Relaxed structures: NiCo2Si2

In NiCo2Si2, a fraction x of the Co atoms was replaced by Ru. Every composition used one cell of 10 atoms with 4 of these sites, and the atoms and the lattice relaxed.

NiCo2Si2 (Pmma), relaxed in r2SCAN (VASP):
{"group": "Pmma", "cell": {"a": 4.8, "b": 3.682, "c": 6.385}, "sites": [["Co", "2a", 0, 0, 0], ["Co", "2e", 0.25, 0, 0.6667], ["Ni", "2d", 0, 0.5, 0.5], ["Si", "2e", 0.25, 0, 0.311], ["Si", "2f", 0.25, 0.5, 0.8736]]}

Ni2Co3RuSi4 (P2/m), unstable to distortion according to a learned potential, relaxed in PBEsol (VASP):
{"group": "P2/m", "cell": {"a": 4.972, "b": 3.684, "c": 6.46, "beta": 90.39}, "sites": [["Co", "1a", 0, 0, 0], ["Co", "2m", 0.2367, 0, 0.3406], ["Ni", "1f", 0, 0.5, 0.5], ["Ni", "1h", 0.5, 0.5, 0.5], ["Ru", "1d", 0.5, 0, 0], ["Si", "2m", 0.2454, 0, 0.6865], ["Si", "2n", 0.231, 0.5, 0.1382]]}

NiCoRuSi2 (Pmma), unstable to distortion according to a learned potential, relaxed in PBEsol (VASP):
{"group": "Pmma", "cell": {"a": 4.864, "b": 3.789, "c": 6.661}, "sites": [["Co", "2a", 0, 0, 0], ["Ni", "2d", 0, 0.5, 0.5], ["Ru", "2e", 0.25, 0, 0.6625], ["Si", "2e", 0.25, 0, 0.2978], ["Si", "2f", 0.25, 0.5, 0.893]]}

Ni2CoRu3Si4 (P2/m), unstable to distortion according to a learned potential, relaxed in PBEsol (VASP):
{"group": "P2/m", "cell": {"a": 5.015, "b": 3.794, "c": 6.759, "beta": 90.83}, "sites": [["Co", "1d", 0.5, 0, 0], ["Ni", "1f", 0, 0.5, 0.5], ["Ni", "1h", 0.5, 0.5, 0.5], ["Ru", "1a", 0, 0, 0], ["Ru", "2m", 0.258, 0, 0.6556], ["Si", "2m", 0.2529, 0, 0.301], ["Si", "2n", 0.271, 0.5, 0.8827]]}

NiRu2Si2 (Pmma), unstable to distortion according to a learned potential, relaxed in PBEsol (VASP):
{"group": "Pmma", "cell": {"a": 5.095, "b": 3.84, "c": 6.881}, "sites": [["Ni", "2d", 0, 0.5, 0.5], ["Ru", "2a", 0, 0, 0], ["Ru", "2e", 0.25, 0, 0.6478], ["Si", "2e", 0.25, 0, 0.3038], ["Si", "2f", 0.25, 0.5, 0.8614]]}
